Relaxed structures from a DFT study of the C vacancy at the threading edge (a-type) dislocation in SiC (P63mc)

They can include metastable forms and reference structures, such as a clean host or a free molecule. Learned potentials proposed many of the starting structures, and made any amorphous part.

The defect in the dipole's cell (C239Si240), relaxed in r2SCAN:
479
Lattice="13.9724 -16.1839 0.0157 16.7774 16.1839 -0.0009 0 0 10.0766" pbc="T T T"
Si 10.414 -11.25 0.014
Si 8.989 -8.594 0.011
Si 7.481 -5.999 0.006
Si 3.021 -3.278 0.008
Si 8.906 -3.348 0.007
Si 24.613 -3.062 0.019
Si 9.938 -0.531 0.006
Si 26.582 -0.42 0.026
Si 29.636 -0.444 0.018
Si 23.504 -0.316 0.045
Si 4.05 2.118 0.01
Si 7.632 2.101 0.021
Si 25.469 2.296 0.016
Si 28.501 2.252 0.016
Si 22.548 2.445 0.044
Si 24.174 5.015 0.017
Si 21.158 5.118 0.009
Si 22.714 7.642 0.006
Si 19.653 7.702 0.004
Si 21.206 10.228 0.004
Si 18.181 10.333 0.003
Si 16.83 13.039 0.005
Si 13.772 13.069 0.004
Si 4.822 -0.775 0.078
Si 7.123 -0.814 0.112
C 18.92 -0.022 1.826
C 19.709 2.567 1.831
C 14.85 -13.962 1.904
C 10.423 -11.263 1.898
C 13.497 -11.272 1.902
C 16.628 -11.297 1.908
C 8.99 -8.618 1.89
C 12.038 -8.611 1.895
C 15.121 -8.573 1.899
C 18.236 -8.541 1.904
C 21.329 -8.522 1.906
C 7.484 -6.029 1.878
C 10.505 -5.98 1.888
C 13.535 -5.901 1.892
C 16.631 -5.813 1.893
C 19.771 -5.693 1.905
C 22.906 -5.739 1.904
C 5.967 -3.478 1.851
C 8.917 -3.388 1.882
C 3.038 -3.268 1.89
C 11.856 -3.231 1.893
C 14.891 -3.153 1.888
C 24.648 -3.082 1.917
C 18.042 -3.004 1.884
C 21.411 -2.903 1.882
C 7.324 -0.781 1.931
C 4.696 -0.675 1.93
C 10.038 -0.555 1.884
C 1.857 -0.493 1.878
C 12.963 -0.454 1.885
C 15.965 -0.371 1.885
C 26.584 -0.422 1.914
C 29.622 -0.447 1.904
C 23.546 -0.328 1.916
C 4.099 2.109 1.898
C 7.481 2.055 1.903
C 10.746 2.212 1.89
C 28.522 2.247 1.902
C 13.844 2.308 1.875
C 25.49 2.29 1.899
C 16.795 2.438 1.85
C 22.545 2.423 1.917
C 5.811 4.83 1.892
C 8.961 4.893 1.898
C 12.081 4.98 1.887
C 24.172 4.989 1.896
C 15.13 5.053 1.876
C 18.139 5.109 1.872
C 21.176 5.104 1.879
C 22.72 7.622 1.881
C 10.463 7.681 1.891
C 13.555 7.704 1.886
C 16.607 7.717 1.881
C 19.653 7.676 1.88
C 21.207 10.203 1.877
C 18.187 10.322 1.885
C 12.065 10.386 1.89
C 15.147 10.374 1.887
C 16.837 13.026 1.891
C 13.789 13.057 1.895
Si 13.22 -14.861 2.534
Si 11.921 -12.165 2.532
Si 15.02 -12.178 2.527
Si 10.498 -9.505 2.53
Si 13.57 -9.49 2.527
Si 16.674 -9.476 2.525
Si 19.787 -9.49 2.524
Si 9 -6.881 2.526
Si 5.949 -6.843 2.523
Si 12.035 -6.844 2.524
Si 15.105 -6.768 2.521
Si 18.225 -6.683 2.521
Si 21.332 -6.656 2.527
Si 4.461 -4.26 2.516
Si 7.46 -4.311 2.515
Si 10.429 -4.23 2.52
Si 13.42 -4.115 2.519
Si 16.527 -3.998 2.511
Si 26.161 -4.012 2.541
Si 22.989 -3.913 2.545
Si 19.748 -3.805 2.527
Si 5.996 -1.773 2.511
Si 8.744 -1.645 2.518
Si 3.21 -1.504 2.537
Si 11.572 -1.445 2.516
Si 14.557 -1.367 2.507
Si 28.042 -1.352 2.543
Si 17.691 -1.207 2.472
Si 5.681 1.001 2.477
Si 9.256 1.16 2.502
Si 2.372 1.259 2.509
Si 12.41 1.32 2.506
Si 15.435 1.407 2.499
Si 23.934 1.431 2.549
Si 26.933 1.35 2.54
Si 18.327 1.599 2.479
Si 4.204 3.928 2.502
Si 7.406 3.901 2.499
Si 10.572 4.02 2.506
Si 13.657 4.099 2.508
Si 25.643 4.053 2.534
Si 16.665 4.186 2.504
Si 22.632 4.165 2.549
Si 19.666 4.278 2.506
Si 8.921 6.734 2.514
Si 24.223 6.728 2.53
Si 12.025 6.784 2.515
Si 15.089 6.821 2.515
Si 18.123 6.842 2.518
Si 21.18 6.82 2.523
Si 19.672 9.402 2.522
Si 10.484 9.502 2.517
Si 13.591 9.486 2.519
Si 16.646 9.47 2.521
Si 15.276 12.143 2.523
Si 18.284 12.073 2.524
Si 17.088 14.802 2.522
Si 24.973 -1.313 2.566
Si 21.969 -1.206 2.614
Si 21.04 1.583 2.597
C 5.969 -1.865 4.328
C 13.263 -14.866 4.434
C 11.942 -12.173 4.428
C 15.037 -12.183 4.427
C 10.506 -9.513 4.421
C 13.579 -9.496 4.424
C 16.68 -9.481 4.427
C 19.79 -9.508 4.432
C 5.947 -6.851 4.405
C 9.002 -6.894 4.41
C 12.036 -6.855 4.416
C 15.103 -6.775 4.422
C 18.225 -6.694 4.428
C 21.332 -6.674 4.435
C 4.453 -4.289 4.389
C 7.461 -4.342 4.392
C 10.426 -4.255 4.404
C 13.401 -4.129 4.414
C 16.514 -4.005 4.418
C 26.183 -4.018 4.44
C 19.751 -3.805 4.432
C 8.769 -1.721 4.399
C 3.25 -1.528 4.411
C 11.533 -1.473 4.41
C 14.517 -1.39 4.402
C 28.088 -1.361 4.435
C 22.042 -1.29 4.366
C 17.668 -1.241 4.376
C 5.643 1.067 4.418
C 9.238 1.166 4.42
C 2.41 1.262 4.42
C 12.359 1.309 4.412
C 26.972 1.342 4.435
C 15.376 1.394 4.401
C 23.958 1.406 4.433
C 21.016 1.545 4.429
C 18.249 1.639 4.378
C 4.208 3.933 4.412
C 7.399 3.872 4.413
C 10.561 4.008 4.411
C 25.655 4.042 4.428
C 13.64 4.083 4.408
C 22.634 4.149 4.427
C 16.645 4.185 4.399
C 19.641 4.288 4.39
C 8.917 6.717 4.417
C 24.225 6.722 4.417
C 12.023 6.771 4.414
C 15.084 6.815 4.408
C 18.114 6.842 4.4
C 21.175 6.817 4.403
C 19.669 9.393 4.4
C 10.493 9.483 4.422
C 13.6 9.479 4.416
C 16.651 9.466 4.407
C 15.3 12.135 4.414
C 18.3 12.063 4.403
C 17.136 14.787 4.417
C 23.001 -3.96 4.454
C 25.018 -1.31 4.453
Si 13.51 -11.281 5.048
Si 16.633 -11.305 5.041
Si 8.992 -8.628 5.048
Si 12.041 -8.621 5.046
Si 15.123 -8.582 5.043
Si 18.237 -8.556 5.042
Si 21.329 -8.538 5.045
Si 7.481 -6.047 5.044
Si 10.5 -5.997 5.044
Si 13.526 -5.912 5.041
Si 16.623 -5.825 5.039
Si 19.773 -5.713 5.038
Si 5.962 -3.528 5.046
Si 8.905 -3.441 5.048
Si 3.06 -3.285 5.037
Si 11.827 -3.249 5.039
Si 14.863 -3.164 5.034
Si 18.03 -3.023 5.03
Si 4.805 -0.697 5.003
Si 12.897 -0.466 5.039
Si 15.891 -0.358 5.024
Si 18.799 0.031 5.046
Si 7.474 2.013 5.037
Si 4.1 2.119 5.025
Si 10.724 2.207 5.033
Si 13.805 2.294 5.033
Si 16.747 2.441 5.037
Si 19.683 2.57 5.016
Si 5.812 4.815 5.03
Si 8.954 4.87 5.025
Si 12.072 4.968 5.03
Si 15.117 5.048 5.032
Si 18.126 5.113 5.032
Si 21.167 5.095 5.039
Si 22.717 7.614 5.045
Si 10.466 7.665 5.033
Si 13.556 7.699 5.035
Si 16.606 7.717 5.036
Si 19.65 7.672 5.038
Si 21.204 10.189 5.041
Si 18.195 10.317 5.038
Si 12.077 10.382 5.039
Si 15.159 10.371 5.039
Si 16.867 13.019 5.04
Si 13.819 13.055 5.041
Si 14.877 -13.969 5.051
Si 10.434 -11.274 5.053
Si 22.919 -5.767 5.054
Si 24.67 -3.08 5.059
Si 21.458 -2.918 5.054
Si 7.289 -1.046 5.102
Si 9.963 -0.57 5.059
Si 1.929 -0.504 5.06
Si 29.675 -0.456 5.061
Si 26.626 -0.429 5.061
Si 23.523 -0.348 5.053
Si 28.549 2.236 5.056
Si 25.505 2.273 5.065
Si 22.532 2.374 5.059
Si 24.177 4.977 5.055
C 14.869 -13.964 6.946
C 10.432 -11.259 6.939
C 13.503 -11.269 6.938
C 16.626 -11.297 6.937
C 8.998 -8.601 6.929
C 12.039 -8.602 6.933
C 15.119 -8.574 6.937
C 18.235 -8.557 6.941
C 21.33 -8.533 6.944
C 7.484 -6.016 6.919
C 10.495 -5.961 6.926
C 13.525 -5.894 6.931
C 16.623 -5.823 6.937
C 19.759 -5.718 6.939
C 5.959 -3.507 6.908
C 8.875 -3.365 6.914
C 3.051 -3.285 6.906
C 11.816 -3.224 6.923
C 14.864 -3.153 6.925
C 18.015 -3.034 6.93
C 5.142 -0.786 6.875
C 6.778 -0.815 6.888
C 9.8 -0.556 6.936
C 2.05 -0.509 6.942
C 12.855 -0.465 6.923
C 29.696 -0.452 6.947
C 15.888 -0.397 6.904
C 26.616 -0.425 6.946
C 18.902 -0.265 6.885
C 23.522 -0.334 6.944
C 4.106 2.12 6.928
C 7.57 2.091 6.935
C 10.771 2.23 6.929
C 28.542 2.245 6.945
C 13.842 2.303 6.923
C 16.819 2.394 6.914
C 22.586 2.491 6.927
C 19.699 2.597 6.905
C 5.823 4.809 6.931
C 8.98 4.908 6.921
C 12.09 4.992 6.922
C 15.14 5.048 6.919
C 24.188 5.02 6.933
C 18.138 5.127 6.91
C 21.165 5.151 6.911
C 22.718 7.647 6.922
C 10.463 7.69 6.929
C 13.559 7.712 6.925
C 16.608 7.73 6.919
C 19.645 7.699 6.915
C 21.2 10.211 6.915
C 18.189 10.332 6.917
C 12.061 10.399 6.933
C 15.153 10.385 6.925
C 16.862 13.03 6.923
C 13.798 13.064 6.929
C 22.887 -5.727 6.955
C 24.62 -3.065 6.954
C 21.328 -2.856 6.957
C 25.505 2.289 6.95
Si 4.588 -2.496 7.547
Si 16.329 -2.178 7.548
Si 19.527 -2.026 7.532
Si 17.233 0.641 7.549
Si 20.089 0.924 7.488
Si 16.521 -13.103 7.572
Si 13.357 -13.048 7.573
Si 11.984 -10.375 7.57
Si 15.081 -10.38 7.566
Si 18.224 -10.415 7.565
Si 8.949 -10.339 7.574
Si 7.483 -7.733 7.567
Si 10.515 -7.718 7.567
Si 13.565 -7.687 7.563
Si 16.664 -7.649 7.561
Si 19.776 -7.588 7.563
Si 22.874 -7.574 7.571
Si 5.96 -5.193 7.565
Si 8.962 -5.112 7.568
Si 11.966 -5.01 7.561
Si 15.026 -4.953 7.557
Si 18.146 -4.853 7.553
Si 24.5 -4.86 7.572
Si 21.32 -4.751 7.566
Si 7.349 -2.557 7.57
Si 10.246 -2.338 7.561
Si 13.253 -2.254 7.554
Si 26.276 -2.194 7.577
Si 23.103 -2.079 7.583
Si 3.767 0.342 7.567
Si 8.085 0.337 7.584
Si 0.575 0.447 7.565
Si 11.217 0.453 7.564
Si 14.264 0.526 7.556
Si 25.172 0.524 7.589
Si 28.226 0.476 7.58
Si 5.83 2.936 7.568
Si 9.104 3.098 7.555
Si 12.247 3.201 7.554
Si 27.065 3.161 7.578
Si 15.275 3.279 7.555
Si 24.098 3.287 7.587
Si 18.204 3.408 7.556
Si 21.179 3.456 7.56
Si 7.378 5.788 7.551
Si 10.504 5.871 7.552
Si 13.593 5.929 7.554
Si 22.703 5.93 7.568
Si 16.622 5.983 7.555
Si 19.648 5.984 7.561
Si 21.188 8.498 7.562
Si 12.016 8.604 7.556
Si 15.094 8.617 7.557
Si 18.142 8.589 7.557
Si 19.735 11.154 7.558
Si 13.643 11.287 7.558
Si 16.712 11.261 7.558
Si 18.436 13.9 7.558
Si 15.397 13.959 7.56
Si 22.323 0.823 7.718
C 7.479 -7.726 9.447
C 5.963 -5.163 9.436
C 8.977 -5.097 9.45
C 4.532 -2.481 9.431
C 7.407 -2.515 9.433
C 19.599 -1.896 9.445
C 3.585 0.372 9.437
C 8.281 0.378 9.44
C 0.491 0.461 9.448
C 11.324 0.477 9.445
C 14.346 0.544 9.444
C 17.325 0.656 9.417
C 15.306 3.298 9.433
C 18.238 3.399 9.418
C 21.151 3.412 9.422
C 13.604 5.94 9.447
C 22.692 5.921 9.445
C 16.635 5.983 9.44
C 19.654 5.984 9.44
C 21.192 8.505 9.443
C 15.093 8.62 9.449
C 18.142 8.59 9.446
C 19.723 11.158 9.448
C 18.389 13.912 9.45
C 16.495 -13.091 9.475
C 13.326 -13.036 9.468
C 11.972 -10.365 9.462
C 15.072 -10.368 9.468
C 18.225 -10.411 9.472
C 8.938 -10.33 9.458
C 10.515 -7.709 9.455
C 13.566 -7.675 9.461
C 16.67 -7.633 9.464
C 19.775 -7.569 9.47
C 22.872 -7.564 9.474
C 11.981 -4.993 9.456
C 15.042 -4.936 9.456
C 24.493 -4.86 9.473
C 18.167 -4.809 9.458
C 21.32 -4.729 9.47
C 10.296 -2.313 9.451
C 13.303 -2.235 9.452
C 16.374 -2.152 9.451
C 26.245 -2.196 9.477
C 23.09 -2.092 9.484
C 25.153 0.526 9.476
C 28.18 0.485 9.471
C 22.276 0.796 9.527
C 5.835 2.898 9.466
C 9.136 3.116 9.463
C 12.284 3.218 9.45
C 27.038 3.175 9.464
C 24.074 3.295 9.466
C 7.379 5.794 9.458
C 10.513 5.884 9.456
C 12.015 8.609 9.453
C 13.629 11.29 9.455
C 16.698 11.267 9.452
C 15.356 13.964 9.455
Si 19.719 2.502 10.044
Si 14.823 -13.958 10.09
Si 13.484 -11.261 10.088
Si 16.611 -11.289 10.087
Si 12.033 -8.594 10.085
Si 15.116 -8.563 10.082
Si 18.235 -8.545 10.082
Si 21.328 -8.519 10.085
Si 10.502 -5.953 10.082
Si 13.535 -5.882 10.079
Si 16.637 -5.797 10.074
Si 19.764 -5.698 10.081
Si 22.889 -5.713 10.083
Si 5.961 -3.444 10.066
Si 11.851 -3.205 10.081
Si 14.898 -3.135 10.073
Si 18.055 -2.961 10.065
Si 21.366 -2.841 10.068
Si 1.927 -0.497 10.072
Si 12.936 -0.444 10.076
Si 15.964 -0.37 10.076
Si 19.057 -0.032 10.059
Si 10.82 2.245 10.076
Si 13.889 2.32 10.067
Si 16.852 2.415 10.053
Si 5.822 4.812 10.069
Si 8.993 4.924 10.075
Si 12.106 5.006 10.071
Si 15.154 5.062 10.069
Si 18.159 5.122 10.075
Si 10.467 7.701 10.072
Si 13.562 7.72 10.073
Si 16.613 7.731 10.076
Si 12.055 10.405 10.075
Si 15.143 10.389 10.077

The defect in the dipole's cell (C239Si240), relaxed in r2SCAN:
479
Lattice="13.9724 -16.1839 0.0157 16.7774 16.1839 -0.0009 0 0 10.0766" pbc="T T T"
Si 7.486 -5.982 0.007
Si 19.754 -5.718 0.013
Si 3.014 -3.271 0.009
Si 8.903 -3.332 0.01
Si 11.852 -3.198 0.009
Si 14.899 -3.141 0.008
Si 18.038 -3.035 0.011
Si 24.566 -3.04 0.015
Si 21.308 -2.874 0.014
Si 9.944 -0.522 0.007
Si 12.96 -0.445 0.007
Si 16.022 -0.384 0.012
Si 26.509 -0.399 0.017
Si 23.36 -0.291 0.041
Si 4.052 2.115 0.011
Si 7.646 2.102 0.022
Si 19.82 2.543 0.008
Si 22.562 2.512 0.02
Si 12.108 4.987 0.003
Si 15.186 5.019 0.008
Si 24.184 5.037 0.008
Si 18.2 5.097 0.011
Si 21.191 5.167 0.016
Si 13.467 7.643 0.036
Si 10.454 7.686 0.001
Si 16.694 7.679 0.036
Si 19.665 7.702 0.011
Si 22.729 7.667 0.007
Si 21.207 10.239 0.005
Si 18.189 10.346 0.013
Si 12.029 10.418 0.005
Si 15.147 10.5 0.034
Si 13.753 13.1 0.004
Si 16.818 13.065 0.007
Si 4.807 -0.773 0.078
Si 7.111 -0.802 0.111
Si 19.147 -0.255 0.106
C 14.853 -13.964 1.9
C 10.43 -11.253 1.89
C 13.499 -11.274 1.898
C 16.633 -11.306 1.907
C 8.994 -8.602 1.885
C 12.037 -8.607 1.893
C 15.118 -8.585 1.9
C 18.237 -8.552 1.906
C 21.333 -8.526 1.908
C 7.481 -6.016 1.878
C 10.5 -5.966 1.888
C 13.527 -5.905 1.896
C 16.615 -5.838 1.899
C 19.762 -5.699 1.911
C 22.891 -5.722 1.906
C 5.957 -3.478 1.85
C 8.902 -3.365 1.885
C 3.024 -3.271 1.889
C 11.845 -3.225 1.897
C 14.875 -3.167 1.899
C 24.624 -3.075 1.906
C 18.002 -3.046 1.905
C 21.369 -2.843 1.901
C 7.287 -0.757 1.938
C 4.674 -0.686 1.927
C 1.843 -0.495 1.875
C 10.021 -0.542 1.885
C 12.946 -0.454 1.89
C 15.93 -0.397 1.893
C 26.569 -0.417 1.9
C 29.608 -0.447 1.897
C 23.538 -0.315 1.899
C 18.861 -0.14 1.915
C 4.113 2.098 1.897
C 7.506 2.062 1.904
C 10.771 2.219 1.892
C 13.87 2.299 1.881
C 25.509 2.307 1.881
C 28.525 2.25 1.892
C 16.837 2.4 1.862
C 19.753 2.521 1.857
C 22.582 2.455 1.88
C 5.821 4.824 1.893
C 8.975 4.895 1.9
C 12.1 4.98 1.891
C 15.154 5.034 1.883
C 24.186 5.013 1.883
C 18.161 5.088 1.878
C 21.18 5.113 1.883
C 22.719 7.636 1.88
C 10.468 7.685 1.892
C 13.575 7.705 1.883
C 16.599 7.717 1.882
C 19.649 7.682 1.882
C 21.201 10.208 1.876
C 18.181 10.324 1.887
C 12.056 10.389 1.888
C 15.142 10.356 1.88
C 16.824 13.025 1.888
C 13.773 13.055 1.888
Si 13.218 -14.855 2.527
Si 11.922 -12.161 2.525
Si 15.022 -12.178 2.523
Si 10.499 -9.497 2.525
Si 13.567 -9.491 2.526
Si 16.674 -9.483 2.526
Si 19.787 -9.495 2.525
Si 9 -6.869 2.525
Si 5.951 -6.834 2.524
Si 12.03 -6.839 2.525
Si 15.096 -6.78 2.526
Si 18.218 -6.689 2.527
Si 21.319 -6.648 2.529
Si 4.454 -4.257 2.518
Si 7.455 -4.301 2.517
Si 10.419 -4.215 2.523
Si 13.409 -4.119 2.525
Si 16.508 -4.024 2.527
Si 26.127 -3.996 2.535
Si 22.935 -3.855 2.545
Si 19.724 -3.781 2.539
Si 5.974 -1.777 2.512
Si 8.721 -1.619 2.521
Si 3.194 -1.505 2.535
Si 11.559 -1.439 2.521
Si 14.536 -1.378 2.52
Si 17.621 -1.251 2.53
Si 24.934 -1.294 2.537
Si 28.02 -1.337 2.533
Si 5.725 0.971 2.47
Si 9.283 1.179 2.505
Si 2.379 1.259 2.506
Si 12.434 1.315 2.513
Si 15.47 1.378 2.512
Si 23.944 1.444 2.52
Si 26.932 1.357 2.527
Si 18.386 1.522 2.5
Si 4.212 3.92 2.5
Si 7.417 3.9 2.5
Si 10.583 4.017 2.511
Si 13.678 4.076 2.515
Si 16.7 4.138 2.513
Si 25.648 4.066 2.522
Si 19.698 4.22 2.526
Si 22.65 4.171 2.531
Si 8.916 6.732 2.516
Si 24.231 6.742 2.524
Si 12.011 6.771 2.518
Si 15.099 6.787 2.52
Si 18.147 6.81 2.522
Si 21.188 6.817 2.528
Si 19.676 9.403 2.526
Si 10.458 9.518 2.518
Si 13.57 9.492 2.517
Si 16.656 9.469 2.524
Si 18.277 12.079 2.525
Si 15.263 12.164 2.52
Si 17.074 14.813 2.518
Si 21.793 -0.939 2.612
Si 21.127 1.472 2.587
C 5.956 -1.865 4.329
C 13.263 -14.866 4.427
C 11.943 -12.171 4.421
C 15.039 -12.185 4.424
C 10.506 -9.506 4.416
C 13.575 -9.499 4.422
C 16.68 -9.488 4.428
C 19.794 -9.512 4.434
C 9.001 -6.878 4.408
C 12.027 -6.852 4.417
C 5.944 -6.838 4.404
C 15.091 -6.788 4.426
C 18.218 -6.703 4.434
C 21.327 -6.674 4.436
C 4.444 -4.284 4.389
C 7.454 -4.331 4.393
C 10.414 -4.241 4.406
C 13.386 -4.133 4.42
C 16.488 -4.033 4.431
C 26.164 -4.013 4.433
C 19.73 -3.808 4.444
C 8.751 -1.698 4.401
C 3.236 -1.529 4.409
C 11.523 -1.465 4.416
C 14.5 -1.396 4.416
C 28.066 -1.36 4.426
C 17.583 -1.269 4.418
C 24.978 -1.305 4.429
C 21.907 -1.23 4.407
C 5.66 1.055 4.415
C 9.256 1.179 4.422
C 2.412 1.259 4.417
C 12.376 1.309 4.418
C 26.975 1.344 4.422
C 15.401 1.371 4.414
C 23.969 1.418 4.41
C 18.302 1.579 4.394
C 21.082 1.643 4.397
C 4.216 3.927 4.411
C 7.412 3.874 4.414
C 10.576 4.011 4.414
C 13.657 4.073 4.412
C 25.663 4.054 4.416
C 16.668 4.154 4.408
C 22.662 4.195 4.408
C 19.653 4.284 4.401
C 8.923 6.717 4.418
C 24.234 6.747 4.409
C 12.033 6.77 4.418
C 15.092 6.802 4.411
C 18.114 6.836 4.406
C 21.177 6.83 4.404
C 19.664 9.397 4.401
C 10.487 9.484 4.42
C 13.595 9.477 4.412
C 16.646 9.464 4.408
C 15.285 12.133 4.412
C 18.289 12.065 4.402
C 17.12 14.788 4.413
C 22.982 -3.948 4.45
Si 14.878 -13.968 5.047
Si 10.436 -11.268 5.045
Si 13.509 -11.281 5.044
Si 16.637 -11.308 5.04
Si 8.997 -8.613 5.045
Si 12.039 -8.617 5.044
Si 15.118 -8.589 5.044
Si 18.235 -8.557 5.044
Si 21.327 -8.532 5.045
Si 7.482 -6.036 5.043
Si 10.497 -5.984 5.044
Si 13.519 -5.914 5.044
Si 16.61 -5.837 5.046
Si 19.759 -5.702 5.04
Si 22.903 -5.749 5.047
Si 5.957 -3.523 5.047
Si 8.897 -3.423 5.049
Si 3.054 -3.28 5.036
Si 11.822 -3.243 5.043
Si 14.852 -3.171 5.042
Si 24.632 -3.067 5.045
Si 17.994 -3.029 5.045
Si 21.43 -2.881 5.046
Si 4.794 -0.698 5.002
Si 12.906 -0.476 5.045
Si 15.923 -0.403 5.039
Si 26.589 -0.423 5.045
Si 23.461 -0.342 5.023
Si 18.955 -0.094 4.963
Si 7.499 2.018 5.038
Si 4.111 2.115 5.022
Si 10.75 2.205 5.036
Si 28.546 2.239 5.047
Si 13.843 2.269 5.039
Si 25.504 2.28 5.046
Si 16.806 2.381 5.047
Si 22.558 2.424 5.026
Si 19.715 2.54 5.03
Si 5.819 4.814 5.03
Si 8.965 4.87 5.026
Si 12.091 4.953 5.03
Si 15.144 5.012 5.033
Si 24.19 5.002 5.043
Si 18.145 5.086 5.037
Si 21.177 5.095 5.033
Si 22.722 7.624 5.042
Si 10.462 7.67 5.03
Si 13.563 7.691 5.016
Si 16.611 7.707 5.02
Si 19.657 7.672 5.038
Si 21.205 10.195 5.041
Si 18.198 10.322 5.034
Si 12.056 10.391 5.03
Si 15.151 10.37 5.018
Si 16.859 13.027 5.035
Si 13.792 13.063 5.031
Si 7.268 -1.021 5.098
Si 9.962 -0.564 5.063
Si 1.919 -0.499 5.057
Si 29.657 -0.45 5.054
C 14.868 -13.965 6.941
C 10.439 -11.25 6.931
C 13.505 -11.27 6.934
C 16.63 -11.303 6.936
C 9.004 -8.584 6.925
C 12.039 -8.598 6.931
C 15.117 -8.583 6.937
C 18.237 -8.566 6.943
C 21.335 -8.538 6.945
C 7.484 -6.003 6.918
C 10.494 -5.949 6.926
C 13.521 -5.896 6.934
C 16.615 -5.841 6.943
C 19.755 -5.727 6.944
C 5.953 -3.5 6.909
C 8.869 -3.351 6.915
C 3.041 -3.281 6.906
C 11.813 -3.218 6.927
C 14.859 -3.162 6.934
C 18.002 -3.06 6.945
C 24.604 -3.062 6.947
C 5.132 -0.783 6.876
C 6.771 -0.808 6.889
C 2.038 -0.508 6.939
C 9.803 -0.546 6.941
C 12.866 -0.463 6.932
C 29.684 -0.452 6.941
C 15.906 -0.408 6.925
C 26.608 -0.422 6.936
C 18.942 -0.301 6.862
C 23.559 -0.336 6.915
C 4.11 2.117 6.926
C 7.584 2.094 6.935
C 10.791 2.233 6.932
C 28.544 2.246 6.936
C 13.869 2.295 6.93
C 25.519 2.298 6.932
C 16.858 2.365 6.929
C 22.626 2.537 6.898
C 19.735 2.58 6.906
C 5.831 4.804 6.931
C 8.994 4.907 6.922
C 12.107 4.989 6.924
C 15.16 5.032 6.923
C 24.205 5.047 6.923
C 18.153 5.117 6.918
C 21.179 5.165 6.905
C 10.472 7.687 6.928
C 13.564 7.704 6.941
C 16.616 7.722 6.935
C 19.645 7.704 6.915
C 22.723 7.663 6.918
C 21.197 10.218 6.914
C 18.184 10.336 6.916
C 12.055 10.399 6.928
C 15.148 10.388 6.939
C 16.849 13.032 6.92
C 13.784 13.064 6.923
C 22.884 -5.731 6.951
C 21.32 -2.866 6.959
Si 15.098 8.612 7.431
Si 4.583 -2.491 7.546
Si 17.317 0.584 7.549
Si 22.326 0.838 7.549
Si 20.112 0.885 7.547
Si 10.515 5.865 7.549
Si 13.614 5.9 7.545
Si 12.006 8.609 7.544
Si 18.157 8.595 7.549
Si 13.619 11.297 7.543
Si 16.719 11.273 7.547
Si 16.523 -13.104 7.569
Si 13.355 -13.046 7.567
Si 11.987 -10.37 7.565
Si 15.081 -10.384 7.564
Si 18.228 -10.419 7.566
Si 8.96 -10.323 7.566
Si 7.49 -7.72 7.564
Si 10.52 -7.706 7.565
Si 13.566 -7.687 7.564
Si 16.661 -7.659 7.565
Si 19.775 -7.59 7.564
Si 22.87 -7.571 7.567
Si 5.961 -5.185 7.564
Si 8.964 -5.098 7.568
Si 11.968 -5.004 7.563
Si 15.024 -4.959 7.563
Si 18.135 -4.868 7.564
Si 24.478 -4.851 7.565
Si 21.31 -4.746 7.568
Si 7.344 -2.546 7.57
Si 10.247 -2.33 7.564
Si 13.259 -2.255 7.561
Si 16.334 -2.192 7.561
Si 26.248 -2.186 7.563
Si 23.068 -2.069 7.57
Si 19.511 -2.04 7.551
Si 3.761 0.346 7.567
Si 8.089 0.338 7.585
Si 0.563 0.451 7.559
Si 11.235 0.451 7.567
Si 14.301 0.507 7.563
Si 25.154 0.533 7.564
Si 28.207 0.481 7.568
Si 5.84 2.934 7.568
Si 9.123 3.095 7.555
Si 12.279 3.186 7.554
Si 15.322 3.241 7.561
Si 27.067 3.169 7.565
Si 24.119 3.311 7.563
Si 18.253 3.373 7.563
Si 21.192 3.461 7.556
Si 7.385 5.786 7.551
Si 22.714 5.943 7.564
Si 16.643 5.952 7.551
Si 19.663 5.979 7.559
Si 21.194 8.504 7.558
Si 19.738 11.161 7.556
Si 18.429 13.907 7.553
Si 15.381 13.967 7.55
C 8.949 -10.314 9.449
C 7.487 -7.701 9.444
C 5.96 -5.153 9.436
C 4.522 -2.479 9.429
C 7.398 -2.503 9.436
C 3.569 0.37 9.435
C 8.28 0.38 9.442
C 11.338 0.483 9.449
C 17.437 0.612 9.436
C 22.04 0.84 9.444
C 20.404 0.872 9.44
C 15.358 3.276 9.442
C 24.091 3.315 9.438
C 18.289 3.388 9.43
C 21.198 3.513 9.423
C 13.639 5.931 9.442
C 16.635 5.984 9.438
C 19.659 6.006 9.44
C 22.715 5.966 9.441
C 21.187 8.521 9.441
C 12.037 8.617 9.445
C 18.123 8.609 9.439
C 19.715 11.163 9.446
C 13.619 11.271 9.442
C 16.695 11.262 9.443
C 18.376 13.911 9.446
C 15.339 13.966 9.448
C 14.441 -15.724 9.459
C 16.496 -13.097 9.472
C 13.324 -13.037 9.462
C 11.976 -10.36 9.457
C 15.073 -10.378 9.466
C 18.23 -10.424 9.473
C 10.519 -7.697 9.453
C 13.567 -7.677 9.461
C 16.666 -7.657 9.467
C 19.779 -7.589 9.473
C 22.884 -7.571 9.472
C 8.977 -5.078 9.451
C 11.981 -4.986 9.459
C 15.039 -4.947 9.462
C 18.147 -4.865 9.468
C 24.48 -4.855 9.468
C 21.314 -4.758 9.476
C 10.295 -2.302 9.454
C 13.304 -2.235 9.459
C 16.378 -2.178 9.464
C 26.217 -2.194 9.465
C 23.033 -2.081 9.475
C 19.567 -2.047 9.483
C 14.38 0.536 9.452
C 25.047 0.547 9.457
C 28.136 0.488 9.46
C 5.844 2.891 9.466
C 9.155 3.115 9.463
C 12.318 3.217 9.452
C 27.039 3.184 9.451
C 7.39 5.785 9.459
C 10.531 5.879 9.456
Si 14.819 -13.955 10.086
Si 13.484 -11.261 10.084
Si 16.613 -11.295 10.087
Si 10.418 -11.241 10.083
Si 8.995 -8.581 10.084
Si 12.035 -8.59 10.083
Si 15.114 -8.573 10.083
Si 18.235 -8.558 10.084
Si 21.328 -8.529 10.087
Si 10.504 -5.941 10.083
Si 13.533 -5.883 10.082
Si 16.626 -5.826 10.082
Si 22.871 -5.713 10.088
Si 5.956 -3.437 10.066
Si 1.911 -0.489 10.07
Si 29.603 -0.429 10.089
Si 10.844 2.243 10.078
Si 13.935 2.3 10.075
Si 25.464 2.311 10.081
Si 28.492 2.259 10.084
Si 16.934 2.363 10.069
Si 5.827 4.805 10.07
Si 8.999 4.916 10.077
